Relaxed point defects in Ag2ZnGeTe4 (I-4)

Each is one defect in a periodic cell, named by the atoms that it adds and removes. Nearby atoms may have rearranged, and its site needn't be the most stable one. Unless it was free, the lattice is the bulk crystal's, which may come from another functional.

One Te vacancy (Ag12Ge6Te23Zn6, charge +2), relaxed in r2SCAN:
47
Lattice="-9.5304 3.1768 -6.0511 -3.1768 9.5304 6.0511 3.1768 9.5304 -6.0511" pbc="T T T"
Ag -6.416 9.498 -9.096
Te -7.988 7.829 -7.56
Te -4.664 11.106 -7.63
Te -7.969 14.161 -7.589
Zn -6.672 12.21 -6.472
Zn -6.434 6.397 -6.014
Ag -9.499 9.593 -6.041
Zn -6.407 19.098 -6.01
Ag -3.207 9.559 -5.88
Te -7.844 4.729 -4.551
Te 1.495 7.948 -4.593
Te -1.355 11.067 -4.588
Te -4.918 7.934 -4.516
Te -7.849 11.139 -4.452
Te -7.828 17.419 -4.542
Ge -6.353 3.18 -3.065
Ag -9.535 6.348 -3.043
Ag -3.194 6.311 -3.008
Ge -6.359 9.52 -3.005
Ge 0.013 9.459 -3.043
Ag -9.574 12.802 -2.955
Ag -3.228 19.083 -2.986
Ge -6.393 15.999 -2.915
Ag -2.765 12.323 -2.638
Te -1.533 1.702 -1.547
Te -4.779 4.564 -1.488
Te -7.983 8.08 -1.5
Te -1.591 8.056 -1.514
Te -11.136 11.006 -1.519
Te -4.838 11.029 -1.463
Te -7.944 14.49 -1.479
Te -1.57 14.483 -1.519
Te -4.822 17.435 -1.433
Ag -5.973 6.676 -0.375
Zn -3.077 3.178 -0.032
Zn -3.186 9.554 0.009
Ag -0.008 12.726 -0.031
Ag -6.413 12.761 0.004
Zn -3.22 15.903 0.016
Te -1.682 4.803 1.479
Te -8.068 11.145 1.49
Te -1.697 11.165 1.477
Te -4.651 14.272 1.491
Te -4.638 7.973 1.567
Ge -3.148 6.361 2.997
Ge -3.175 12.715 2.987
Ag -3.165 9.533 6.022

One Te vacancy (Ag12Ge6Te23Zn6, charge +1, atomic moments summing to 0.7 μB), relaxed in r2SCAN:
47
Lattice="-9.5304 3.1768 -6.0511 -3.1768 9.5304 6.0511 3.1768 9.5304 -6.0511" pbc="T T T"
Ag -6.385 9.482 -9.094
Ag -6.364 15.888 -9.072
Te -4.656 11.121 -7.613
Te -7.993 14.17 -7.565
Te -7.998 7.839 -7.541
Zn -6.66 12.231 -6.47
Zn -6.412 6.356 -6.056
Ag -9.513 9.609 -6.025
Ag -9.531 15.939 -6.045
Zn -6.434 19.071 -5.994
Ag -3.191 9.517 -5.904
Te 1.485 7.947 -4.56
Te -1.386 11.076 -4.581
Te -7.856 4.739 -4.543
Te -4.928 7.93 -4.529
Te -7.795 17.406 -4.506
Te -7.84 11.156 -4.448
Ge -6.362 3.18 -3.075
Ge -6.206 15.769 -3.117
Ag -3.198 6.317 -3.011
Ge -6.346 9.523 -3.013
Ge 0.003 9.48 -3.045
Ag -3.261 19.074 -2.963
Ag -9.567 12.834 -2.936
Ag -2.766 12.362 -2.633
Te -1.54 1.697 -1.542
Te -4.777 4.559 -1.494
Te -7.972 8.094 -1.493
Te -1.6 8.069 -1.512
Te -11.129 11.004 -1.525
Te -4.838 11.043 -1.464
Te -7.918 14.512 -1.5
Te -1.58 14.506 -1.488
Te -4.86 17.389 -1.479
Ag -5.962 6.674 -0.376
Zn -3.083 3.166 -0.018
Zn -3.192 9.564 0.01
Ag -6.432 12.775 -0.001
Zn -3.258 15.959 0.004
Te -1.691 4.808 1.491
Te -8.08 11.145 1.485
Te -1.709 11.179 1.488
Te -4.655 14.276 1.486
Te -4.645 7.984 1.574
Ge -3.161 6.364 3.01
Ge -3.185 12.73 3.001
Ag -3.167 9.514 6.029

One Zn vacancy (Ag12Ge6Te24Zn5, charge -2), relaxed in r2SCAN:
47
Lattice="-9.5304 3.1768 -6.0511 -3.1768 9.5304 6.0511 3.1768 9.5304 -6.0511" pbc="T T T"
Ag -6.324 12.688 -12.064
Ge -3.178 12.625 -9.053
Ag -6.247 9.651 -8.919
Ag -6.477 15.767 -8.937
Te -7.986 7.852 -7.531
Te -4.824 11.508 -7.42
Te -7.921 13.973 -7.385
Ag -3.319 9.603 -6.177
Ag -9.444 15.883 -6.153
Zn -6.365 6.341 -6.061
Zn -0.035 12.71 -6.051
Zn -6.354 19.01 -6.065
Ag -9.489 9.61 -5.911
Ag -3.215 15.76 -5.912
Te -7.584 11.14 -4.684
Te -5.159 14.26 -4.703
Te -4.901 7.952 -4.552
Te -1.522 11.086 -4.582
Te -7.793 4.738 -4.502
Te 1.453 7.985 -4.485
Te -7.857 17.501 -4.49
Ag -9.41 12.593 -3.159
Ag -3.297 12.829 -3.175
Ge -6.441 9.501 -3.065
Ge -6.307 15.886 -3.075
Ag -3.167 6.362 -3.033
Ge 0.002 9.634 -2.987
Ag -3.181 19.051 -3.021
Te -4.792 10.966 -1.576
Te -7.929 14.436 -1.556
Te -1.552 1.708 -1.497
Te -4.78 4.647 -1.529
Te -7.91 7.981 -1.477
Te -1.547 8.057 -1.521
Te -11.109 11.001 -1.534
Te -1.598 14.414 -1.538
Te -4.815 17.381 -1.468
Ag -6.321 12.72 -0.068
Zn -3.178 9.529 -0.049
Zn -3.156 15.929 0.007
Te -8.041 11.131 1.449
Te -1.695 4.755 1.526
Te -4.629 7.893 1.491
Te -1.688 11.142 1.468
Te -4.614 14.259 1.494
Ge -3.165 6.338 3.022
Ge -3.141 12.694 3.022

One Zn vacancy (Ag12Ge6Te24Zn5, charge -1, atomic moments summing to 0.7 μB), relaxed in r2SCAN:
47
Lattice="-9.5304 3.1768 -6.0511 -3.1768 9.5304 6.0511 3.1768 9.5304 -6.0511" pbc="T T T"
Ge -3.188 12.64 -9.047
Ag -6.471 15.776 -8.951
Ag -6.273 9.636 -8.949
Te -7.988 7.857 -7.53
Te -4.849 11.467 -7.425
Te -7.886 13.988 -7.379
Zn -6.365 6.337 -6.058
Ag -3.298 9.589 -6.134
Ag -9.456 15.901 -6.132
Zn -6.348 19.028 -6.057
Zn -0.02 12.71 -6.049
Ag -9.501 9.606 -5.91
Ag -3.215 15.748 -5.919
Te -7.58 11.134 -4.697
Te -5.169 14.273 -4.702
Te -1.502 11.095 -4.571
Te -7.807 4.744 -4.503
Te -4.905 7.959 -4.548
Te 1.463 7.983 -4.511
Te -7.848 17.499 -4.5
Ag -9.41 12.585 -3.171
Ag -3.304 12.828 -3.189
Ge -6.318 15.888 -3.058
Ag -3.162 6.362 -3.04
Ge -6.446 9.505 -3.044
Ge 0.022 9.605 -2.979
Te -4.785 10.97 -1.574
Te -7.934 14.425 -1.559
Te -1.603 14.406 -1.551
Te -1.55 1.71 -1.512
Te -4.779 4.653 -1.526
Te -7.914 7.98 -1.464
Te -1.553 8.06 -1.517
Te -11.099 11.009 -1.535
Te -4.808 17.393 -1.482
Ag -6.331 12.709 -0.071
Zn -3.181 9.536 -0.023
Ag -12.674 12.695 0.02
Zn -3.169 15.917 0.01
Te -1.693 4.76 1.528
Te -4.632 7.884 1.485
Te -8.045 11.14 1.464
Te -1.681 11.142 1.471
Te -4.625 14.253 1.487
Ge -3.161 6.345 3.031
Ag -6.347 9.521 3.013
Ge -3.14 12.702 3.021

One Ge vacancy (Ag12Ge5Te24Zn6, charge -4), relaxed in r2SCAN:
47
Lattice="-9.5304 3.1768 -6.0511 -3.1768 9.5304 6.0511 3.1768 9.5304 -6.0511" pbc="T T T"
Ag -6.351 12.693 -12.069
Ag -6.267 9.387 -9.199
Ge -3.163 12.648 -9.071
Ag -6.396 15.895 -8.917
Te -4.702 11.153 -7.58
Te -7.956 7.785 -7.527
Te -7.964 14.137 -7.385
Zn -6.32 6.137 -6.104
Ag -2.994 9.448 -6.117
Zn -0.002 12.694 -6.054
Ag -9.499 9.554 -6.044
Zn -6.076 12.729 -5.977
Ag -3.256 15.711 -5.96
Ag -9.484 16.067 -5.993
Zn -6.604 19.062 -6.001
Te -4.92 7.971 -4.64
Te -7.754 11.107 -4.559
Te 1.496 7.932 -4.478
Te -1.44 11.094 -4.5
Te -7.663 17.361 -4.469
Te -7.861 4.738 -4.436
Te -5.023 14.379 -4.4
Ag -3.16 6.363 -3.135
Ag -3.259 12.751 -3.135
Ge -6.375 9.47 -3.03
Ge 0.075 9.56 -2.991
Ag -9.42 12.805 -2.971
Ge -0.041 15.887 -3.017
Ag -3.293 19.009 -2.893
Te -11.146 11.08 -1.613
Te -7.857 14.573 -1.625
Te -4.881 17.196 -1.639
Te -1.573 1.693 -1.529
Te -4.761 4.649 -1.541
Te -1.576 8.077 -1.528
Te -4.826 10.995 -1.508
Te -1.617 14.438 -1.521
Te -7.929 8.101 -1.395
Ag -6.507 12.796 -0.082
Zn -3.222 16.091 -0.098
Zn -3.215 9.545 -0.001
Te -4.611 14.264 1.399
Te -1.703 4.784 1.522
Te -4.676 7.904 1.487
Te -8.09 11.119 1.47
Te -1.714 11.176 1.466
Ge -3.184 12.738 2.999

One Ge vacancy (Ag12Ge5Te24Zn6, charge -3, atomic moments summing to 0.7 μB), relaxed in r2SCAN:
47
Lattice="-9.5304 3.1768 -6.0511 -3.1768 9.5304 6.0511 3.1768 9.5304 -6.0511" pbc="T T T"
Ag -6.347 12.706 -12.084
Ag -6.264 9.386 -9.131
Ge -3.167 12.654 -9.068
Ag -6.393 15.897 -8.934
Te -7.946 7.771 -7.518
Te -4.699 11.168 -7.548
Te -7.986 14.15 -7.42
Zn -6.311 6.116 -6.094
Ag -2.996 9.435 -6.119
Ag -9.499 9.55 -6.053
Zn 0.004 12.699 -6.05
Zn -6.149 12.751 -5.983
Ag -3.241 15.744 -5.997
Ag -9.531 16.029 -6.003
Zn -6.536 19.032 -6
Te -4.917 7.964 -4.648
Te -7.772 11.113 -4.553
Te 1.518 7.936 -4.474
Te -1.45 11.091 -4.51
Te -7.689 17.325 -4.499
Te -7.862 4.734 -4.438
Te -5.009 14.415 -4.429
Ag -3.167 6.352 -3.141
Ag -3.237 12.761 -3.091
Ge -6.359 9.483 -3.049
Ge 0.055 9.542 -2.992
Ge -0.026 15.892 -3.021
Ag -9.434 12.793 -2.942
Ag -3.276 19.019 -2.906
Te -7.855 14.584 -1.651
Te -11.134 11.05 -1.572
Te -4.855 17.203 -1.648
Te -1.573 1.698 -1.528
Te -4.758 4.647 -1.536
Te -1.588 8.067 -1.53
Te -4.829 11.014 -1.513
Te -1.623 14.458 -1.51
Te -7.913 8.097 -1.428
Ag -6.527 12.796 -0.1
Zn -3.231 16.095 -0.057
Zn -3.211 9.553 -0.002
Te -4.623 14.255 1.393
Te -1.698 4.788 1.519
Te -4.67 7.912 1.491
Te -8.085 11.122 1.477
Te -1.718 11.158 1.495
Ge -3.19 12.742 3.003

One interstitial Te atom (Ag12Ge6Te25Zn6, charge -2), loosely relaxed in r2SCAN:
49
Lattice="-9.5304 3.1768 -6.0511 -3.1768 9.5304 6.0511 3.1768 9.5304 -6.0511" pbc="T T T"
Ag -6.452 9.394 -9.065
Ge -3.238 12.697 -9.057
Te -7.653 14.086 -7.992
Te -4.802 11.158 -7.599
Te -8.003 7.87 -7.35
Ag -9.065 15.932 -6.563
Ag -3.104 9.545 -6.126
Zn -6.38 12.708 -6.108
Zn -6.256 6.544 -5.992
Ag 3.067 9.581 -5.949
Ag -9.439 9.704 -5.859
Zn -0.097 12.692 -5.885
Te -7.731 4.771 -4.61
Te 1.417 7.841 -4.626
Te -4.889 14.363 -4.601
Te -7.844 17.468 -4.632
Te -4.796 8.065 -4.478
Te -1.55 11.078 -4.421
Te -7.875 11.373 -4.367
Ag -9.386 6.615 -3.279
Ge 0.024 9.427 -3.111
Ge -6.301 9.684 -3.08
Ge -6.395 15.908 -3.098
Ge -0.105 15.929 -2.995
Ag -3.545 6.262 -2.881
Ag -3.29 12.776 -2.914
Ag -10.055 13.161 -2.598
Te -1.472 7.765 -1.754
Te -4.779 17.479 -1.749
Te -7.896 8.19 -1.564
Te -7.942 14.536 -1.496
Te -4.724 10.931 -1.38
Te -11.234 10.999 -1.419
Te -1.605 14.441 -1.401
Te -1.665 1.82 -1.346
Te -4.97 4.584 -1.308
Zn -2.86 9.318 -0.178
Ag -6.397 12.748 -0.092
Zn -3.455 15.98 -0.066
Zn -9.521 9.58 -0.007
Ag -6.378 6.571 0.082
Te -0.77 10.516 0.799
Te -2.892 12.554 1.192
Te -4.995 14.56 1.434
Te -1.807 4.93 1.465
Te -4.537 8.083 1.474
Te -8.084 11.219 1.479
Ag -6.225 9.732 2.963
Ge -2.391 11.863 3.662

One interstitial Te atom (Ag12Ge6Te25Zn6, charge -1, atomic moments summing to 0.7 μB), loosely relaxed in r2SCAN:
49
Lattice="-9.5304 3.1768 -6.0511 -3.1768 9.5304 6.0511 3.1768 9.5304 -6.0511" pbc="T T T"
Ag -6.437 9.374 -9.054
Ge -3.239 12.697 -9.044
Te -7.681 14.096 -7.937
Te -4.807 11.16 -7.593
Te -7.975 7.848 -7.335
Ag -9.149 15.94 -6.535
Ag -3.109 9.545 -6.133
Zn -6.384 12.686 -6.09
Zn -6.233 6.521 -5.963
Ag 3.078 9.567 -5.905
Ag -9.422 9.685 -5.856
Zn -0.066 12.711 -5.894
Te -7.73 4.772 -4.588
Te 1.429 7.827 -4.598
Te -4.9 14.345 -4.609
Te -7.857 17.445 -4.631
Te -4.79 8.081 -4.465
Te -1.524 11.074 -4.458
Te -7.873 11.343 -4.345
Ag -9.387 6.579 -3.231
Ge 0.04 9.449 -3.118
Ge -6.324 9.659 -3.064
Ge -6.389 15.898 -3.103
Ag -3.255 12.764 -2.974
Ag -3.485 6.297 -2.872
Ag -10.042 13.157 -2.666
Te -4.791 17.497 -1.769
Te -1.459 7.801 -1.704
Te -7.894 8.173 -1.539
Te -7.942 14.509 -1.491
Te -1.6 14.478 -1.49
Te -11.226 11.022 -1.411
Te -4.754 10.986 -1.427
Te -1.63 1.791 -1.335
Te -4.922 4.581 -1.338
Zn -3.019 9.323 -0.223
Zn -3.395 16.028 -0.135
Zn -9.531 9.567 -0.003
Ag -6.397 12.761 -0.026
Ag -6.379 6.509 0.055
Te -0.893 10.505 0.742
Te -2.915 12.595 1.226
Te -4.969 14.643 1.41
Te -1.777 4.916 1.484
Te -4.582 8.047 1.474
Te -8.097 11.211 1.493
Ge -3.235 6.427 3.035
Ag -6.214 9.745 2.959
Ge -2.387 11.861 3.677

Te in place of one Ag atom (Ag11Ge6Te25Zn6, charge +3), relaxed in r2SCAN:
48
Lattice="-9.5304 3.1768 -6.0511 -3.1768 9.5304 6.0511 3.1768 9.5304 -6.0511" pbc="T T T"
Ag -6.392 9.516 -9.079
Ge -3.114 12.609 -8.953
Te -7.971 7.816 -7.55
Te -4.768 11.178 -7.546
Te -8.103 14.052 -7.484
Zn -6.292 6.418 -6.129
Ag -3.15 9.491 -6.072
Ag -9.478 9.553 -6.083
Zn -0.035 12.607 -6.112
Zn -6.287 12.664 -6.021
Ag -3.161 15.863 -5.992
Zn -6.446 19.091 -5.98
Te -7.667 4.595 -4.611
Te 1.465 7.94 -4.585
Te -1.507 11.097 -4.55
Te -4.914 14.328 -4.55
Te -4.845 7.937 -4.546
Te -7.833 11.111 -4.541
Te -7.844 17.44 -4.529
Te -9.538 6.34 -3.064
Ge -0.074 9.447 -3.14
Ge -6.262 9.592 -3.119
Ag -3.163 6.329 -3.002
Ag -9.529 12.749 -3.013
Ag -3.203 12.727 -3.032
Ge -6.377 15.875 -3.031
Ag -3.193 19.073 -3.001
Ge -0.089 15.958 -2.929
Te -1.532 1.707 -1.539
Te -4.786 4.654 -1.465
Te -1.569 8.071 -1.49
Te -11.127 11.023 -1.508
Te -4.788 11.013 -1.487
Te -7.898 14.391 -1.492
Te -1.599 14.402 -1.493
Te -4.794 17.342 -1.543
Te -7.812 8.179 -1.437
Zn -3.169 9.562 -0.003
Ag -6.308 12.72 0.027
Ag -0.021 12.753 0.023
Zn -3.21 15.882 -0.025
Ag -0.023 19.053 -0.015
Te -1.856 4.946 1.415
Te -4.642 7.936 1.505
Te -1.699 11.145 1.499
Te -8.064 11.169 1.488
Te -4.634 14.287 1.521
Ge -3.158 12.72 2.996

Te in place of one Ag atom (Ag11Ge6Te25Zn6, charge +1), loosely relaxed in r2SCAN:
48
Lattice="-9.5304 3.1768 -6.0511 -3.1768 9.5304 6.0511 3.1768 9.5304 -6.0511" pbc="T T T"
Te -6.903 15.327 -9.382
Ag -6.37 9.452 -9.093
Ge -3.063 12.593 -9.052
Te -4.757 11.202 -7.619
Te -7.969 7.829 -7.492
Te -8.249 13.95 -7.405
Ag -3.164 9.551 -6.091
Zn -0.042 12.639 -6.068
Zn -6.276 6.446 -6.036
Zn -6.209 12.684 -6.017
Ag -9.477 9.539 -5.938
Te -7.615 4.553 -4.632
Te -4.84 14.4 -4.605
Te -7.742 17.483 -4.574
Te 1.444 7.924 -4.533
Te -4.822 8.012 -4.513
Te -7.731 11.145 -4.528
Te -1.488 11.071 -4.525
Ge -0.166 9.348 -3.059
Ag -3.136 12.804 -3.08
Ag -3.256 6.287 -2.986
Ge -6.213 9.645 -2.989
Ag -9.476 12.745 -3.012
Ge -6.328 15.899 -3.042
Te -7.871 8.159 -1.719
Te -1.533 1.716 -1.466
Te -11.098 11.031 -1.494
Te -4.664 11.127 -1.494
Te -7.885 14.459 -1.491
Te -1.58 14.473 -1.504
Te -4.777 17.361 -1.507
Te -4.837 4.604 -1.44
Te -1.652 7.959 -1.422
Ag -6.401 6.5 -0.118
Zn -9.426 9.503 -0.079
Zn -3.167 9.589 0.019
Ag -6.3 12.751 0
Zn -3.22 15.882 0.009
Ag -0.026 19.003 0.006
Ag -0.047 12.845 0.085
Te -1.904 4.922 1.495
Te -4.692 7.987 1.479
Te -7.969 11.103 1.461
Te -1.695 11.17 1.544
Te -4.639 14.29 1.565
Ge -3.256 6.513 3.095
Ag -6.333 9.559 3.069
Ge -3.169 12.724 3.062

Te in place of one Zn atom (Ag12Ge6Te25Zn5, charge +1, atomic moments summing to 0.7 μB), relaxed in r2SCAN:
48
Lattice="-9.5304 3.1768 -6.0511 -3.1768 9.5304 6.0511 3.1768 9.5304 -6.0511" pbc="T T T"
Ag -6.454 9.601 -9.135
Te -4.337 11.023 -7.897
Te -7.982 14.2 -7.613
Te -7.959 7.861 -7.541
Te -6.891 11.777 -6.598
Ag -9.499 3.259 -6.072
Zn -6.325 6.419 -6.055
Ag -3.02 9.446 -6.004
Ag -9.507 15.907 -6.02
Zn -6.323 19.026 -6.046
Ag -9.524 9.472 -5.925
Ag -3.187 15.654 -5.843
Te -5.201 14.257 -4.656
Te -7.759 4.774 -4.565
Te -4.907 8.06 -4.555
Te 1.43 8.07 -4.609
Te -1.555 11.203 -4.521
Te -7.826 17.485 -4.53
Te -8.155 10.998 -4.04
Ge -6.138 3.271 -3.171
Ge -0.098 9.578 -3.097
Ag -3.376 12.91 -3.114
Ag -9.429 6.396 -3
Ag -3.16 6.495 -3.003
Ge -0.002 15.847 -3.003
Ge -6.312 15.927 -3.042
Ge -6.341 9.485 -2.883
Ag -9.756 12.979 -2.742
Te -4.687 17.369 -1.551
Te -1.562 1.734 -1.537
Te -4.717 4.721 -1.515
Te -4.702 10.999 -1.511
Te -1.581 14.356 -1.522
Te -7.828 7.966 -1.352
Te -1.503 8.088 -1.44
Te -11.182 10.948 -1.435
Te -7.852 14.511 -1.443
Ag -6.201 12.771 -0.064
Zn -3.195 3.155 -0.037
Zn -3.167 9.516 0.031
Zn -3.134 15.881 -0.026
Te -7.945 11.176 1.358
Te -4.62 7.851 1.496
Te -1.761 11.21 1.516
Te -4.643 14.373 1.528
Te -1.738 4.701 1.561
Ag -6.301 9.557 2.943
Ge -3.206 12.791 3.032

Te in place of one Ge atom (Ag12Ge5Te25Zn6, charge +2), relaxed in r2SCAN:
48
Lattice="-9.5304 3.1768 -6.0511 -3.1768 9.5304 6.0511 3.1768 9.5304 -6.0511" pbc="T T T"
Ag -6.411 9.547 -9.086
Ge -3.199 12.668 -9.067
Ag -6.383 15.899 -9.073
Te -4.743 11.175 -7.556
Te -7.943 14.138 -7.595
Te -7.967 7.84 -7.54
Ag -9.524 9.561 -6.056
Zn -6.394 12.628 -6.093
Ag -9.523 3.21 -6.041
Ag -3.149 9.536 -5.993
Zn -6.436 6.427 -5.949
Te -4.777 14.252 -4.73
Te -7.973 17.565 -4.72
Te 1.468 7.983 -4.586
Te -7.841 4.718 -4.507
Te -4.891 7.986 -4.519
Te -7.838 11.103 -4.514
Te -1.426 11.11 -4.545
Ag -3.178 12.685 -3.07
Ag -3.191 6.354 -3.004
Ge -0.012 9.501 -3.032
Ge -6.344 9.556 -3.012
Ag -9.533 12.717 -2.997
Te -6.388 15.867 -3.014
Te -1.567 14.405 -1.561
Te -1.541 1.712 -1.53
Te -4.781 4.605 -1.516
Te -7.919 8.073 -1.533
Te -1.576 8.062 -1.506
Te -11.19 11.026 -1.537
Te -4.775 11.018 -1.5
Te -8.079 14.283 -1.254
Te -4.639 17.421 -1.343
Ag -6.277 6.386 -0.087
Zn -9.534 9.58 -0.103
Ag -0.009 12.674 -0.103
Zn -3.14 3.171 -0.013
Zn -3.159 9.56 -0.001
Ag -6.331 12.635 0.081
Zn -3.114 15.778 0.065
Te -1.698 4.797 1.477
Te -4.637 7.931 1.476
Te -8.105 11.088 1.522
Te -1.677 11.151 1.501
Te -4.644 14.262 1.549
Ge -3.179 6.353 2.969
Ag -6.336 9.537 3.027
Ge -3.145 12.71 3.026

Ag in place of one Te atom (Ag13Ge6Te23Zn6, charge +1), loosely relaxed in r2SCAN:
48
Lattice="-9.5304 3.1768 -6.0511 -3.1768 9.5304 6.0511 3.1768 9.5304 -6.0511" pbc="T T T"
Ag -6.293 9.46 -9.119
Ag -6.389 15.896 -9.05
Te -4.655 11.178 -7.585
Te -8.009 7.903 -7.54
Te -8.024 14.213 -7.529
Zn -6.508 12.457 -6.363
Ag -9.521 22.216 -6.051
Zn -6.483 6.408 -6.01
Ag -3.126 9.463 -6.031
Zn -6.391 19.029 -5.971
Te -4.9 7.957 -4.566
Te -1.412 11.075 -4.605
Te -7.876 4.746 -4.509
Te 1.483 7.939 -4.533
Te -7.803 11.171 -4.46
Te -7.723 17.321 -4.503
Ag -5.798 13.087 -3.646
Ge -6.349 3.201 -3.058
Ge -6.219 15.574 -3.131
Ag -3.191 6.337 -3.021
Ge -6.342 9.474 -3.022
Ge 0.016 9.512 -3.043
Ag -2.945 12.532 -2.864
Ag -9.604 12.799 -2.895
Ag -3.271 19.059 -2.942
Te -4.864 17.257 -1.561
Te -1.545 1.686 -1.513
Te -4.738 4.569 -1.495
Te -7.95 8.073 -1.485
Te -1.639 8.145 -1.532
Te -11.131 10.965 -1.469
Te -4.87 11.098 -1.522
Te -1.602 14.491 -1.534
Te -8.013 14.545 -1.43
Ag -5.901 6.692 -0.385
Zn -3.076 3.166 0.01
Ag -0.072 6.462 -0.042
Zn -3.144 9.647 0.04
Ag -6.47 12.799 0.018
Ag -0.037 12.827 0.016
Zn -3.237 15.951 -0.004
Te -1.684 4.836 1.507
Te -8.083 11.138 1.517
Te -1.694 11.228 1.538
Te -4.655 14.279 1.486
Te -4.623 8.04 1.563
Ge -3.163 6.384 3.014
Ge -3.206 12.754 3.045

Ag in place of one Te atom (Ag13Ge6Te23Zn6, charge +3), loosely relaxed in r2SCAN:
48
Lattice="-9.5304 3.1768 -6.0511 -3.1768 9.5304 6.0511 3.1768 9.5304 -6.0511" pbc="T T T"
Ag -6.349 9.456 -9.163
Te -4.628 11.059 -7.65
Te -7.984 7.886 -7.57
Te -7.967 14.166 -7.594
Zn -6.601 12.242 -6.531
Zn -6.384 19.081 -5.996
Ag -3.141 9.483 -5.939
Zn -6.648 6.504 -5.814
Te 1.51 7.93 -4.602
Te -1.363 11.064 -4.602
Te -7.781 17.363 -4.586
Te -7.91 4.668 -4.501
Te -4.898 7.935 -4.52
Te -7.765 11.202 -4.448
Ge 0.029 9.472 -3.071
Ge -6.324 3.176 -3.032
Ag -3.174 6.285 -3.032
Ag -9.559 6.365 -3.045
Ge -6.345 9.479 -2.992
Ge -6.344 15.832 -3.002
Ag -3.24 19.08 -3.017
Ag -9.548 12.861 -2.911
Ag -6.202 13.162 -2.931
Ag -2.905 12.42 -2.786
Te -1.528 1.682 -1.56
Te -1.612 8.099 -1.557
Te -1.583 14.496 -1.612
Te -4.733 4.563 -1.481
Te -7.969 8.052 -1.501
Te -11.093 10.996 -1.537
Te -4.849 11.048 -1.463
Te -4.813 17.368 -1.524
Te -8.099 14.673 -1.366
Ag -5.919 6.685 -0.394
Ag -0.007 12.796 -0.113
Zn -3.049 3.153 -0.007
Ag 0.013 6.496 -0.034
Ag -6.494 12.857 -0.033
Zn -3.206 15.92 -0.025
Zn -3.067 9.598 0.089
Te -1.636 4.831 1.444
Te -4.604 8.018 1.536
Te -8.053 11.165 1.469
Te -1.628 11.252 1.493
Te -4.635 14.275 1.454
Ge -3.12 6.385 2.96
Ge -3.188 12.737 3.003
Ag -3.164 9.489 5.979

Ag in place of one Te atom (Ag13Ge6Te23Zn6, charge -1), relaxed in r2SCAN:
48
Lattice="-9.5304 3.1768 -6.0511 -3.1768 9.5304 6.0511 3.1768 9.5304 -6.0511" pbc="T T T"
Ag -6.425 9.393 -9.175
Ge -3.19 12.636 -9.109
Ag -6.427 15.847 -8.997
Te -4.77 11.123 -7.696
Te -8.032 7.838 -7.519
Te -7.908 14.142 -7.371
Zn -6.418 6.32 -6.058
Zn -5.995 12.766 -6.072
Ag -9.518 9.637 -5.991
Ag -3.257 9.599 -5.98
Zn -6.44 19.011 -6.021
Te -4.952 7.959 -4.556
Te -7.7 11.188 -4.591
Ag -4.729 14.315 -4.582
Te -7.851 4.731 -4.492
Te 1.463 7.992 -4.512
Te -1.423 11.083 -4.549
Te -7.769 17.362 -4.513
Ag -3.185 6.381 -3.071
Ge -6.4 9.53 -3.039
Ag -3.077 12.617 -2.991
Ag -9.51 12.711 -3.038
Ge -6.131 15.768 -3.035
Ge -0.02 15.863 -3.043
Ag -3.234 19.082 -3.006
Ge 0.049 9.58 -2.942
Te -4.718 4.545 -1.584
Te -1.546 1.683 -1.531
Te -7.943 8.047 -1.474
Te -1.607 8.088 -1.506
Te -11.136 10.976 -1.545
Te -4.836 11.044 -1.534
Te -7.975 14.489 -1.522
Te -1.648 14.463 -1.521
Te -4.834 17.483 -1.408
Ag -6.206 6.326 -0.199
Zn -3.131 3.139 -0.001
Zn -3.25 9.548 -0.015
Ag -12.676 12.684 -0.002
Ag -6.424 12.773 -0.042
Ag -0.053 12.766 0.015
Zn -3.231 16.019 -0.004
Te -8.08 11.127 1.439
Te -1.697 4.79 1.496
Te -4.708 7.895 1.518
Te -1.751 11.139 1.5
Te -4.642 14.281 1.459
Ge -3.198 12.726 3.01

Ag in place of one Te atom (Ag13Ge6Te23Zn6, charge +2, atomic moments summing to 0.7 μB), loosely relaxed in r2SCAN:
48
Lattice="-9.5304 3.1768 -6.0511 -3.1768 9.5304 6.0511 3.1768 9.5304 -6.0511" pbc="T T T"
Ag -6.323 9.447 -9.157
Ag -6.405 15.906 -9.066
Te -8.007 7.909 -7.56
Te -4.624 11.087 -7.645
Te -8.001 14.167 -7.57
Zn -6.594 12.262 -6.525
Ag -3.136 9.462 -5.969
Zn -6.38 19.068 -6.002
Zn -6.618 6.474 -5.876
Te 1.494 7.929 -4.574
Te -1.397 11.074 -4.607
Te -7.745 17.358 -4.567
Te -7.924 4.699 -4.495
Te -4.901 7.932 -4.541
Te -7.764 11.188 -4.459
Ge -6.338 3.184 -3.063
Ge 0.013 9.491 -3.078
Ge -6.259 15.737 -3.071
Ag -3.182 6.296 -3.03
Ge -6.328 9.472 -3.009
Ag -6.144 13.123 -3.009
Ag -3.248 19.094 -3.001
Ag -9.514 12.862 -2.887
Ag -2.912 12.447 -2.789
Te -1.629 8.117 -1.558
Te -1.586 14.495 -1.572
Te -1.527 1.688 -1.54
Te -4.744 4.558 -1.496
Te -7.954 8.062 -1.502
Te -11.092 10.992 -1.531
Te -4.837 11.034 -1.463
Te -4.815 17.345 -1.542
Te -8.068 14.684 -1.371
Ag -5.904 6.69 -0.399
Ag -6.484 12.847 -0.074
Ag -0.008 12.81 -0.063
Zn -3.069 3.154 -0.008
Ag -0.031 6.497 -0.027
Zn -3.221 15.934 -0.025
Zn -3.062 9.602 0.102
Te -1.665 4.831 1.465
Te -4.609 8.023 1.55
Te -8.055 11.171 1.462
Te -1.633 11.249 1.526
Te -4.648 14.272 1.453
Ge -3.137 6.383 2.984
Ge -3.196 12.75 3.016
Ag -3.164 9.478 5.999
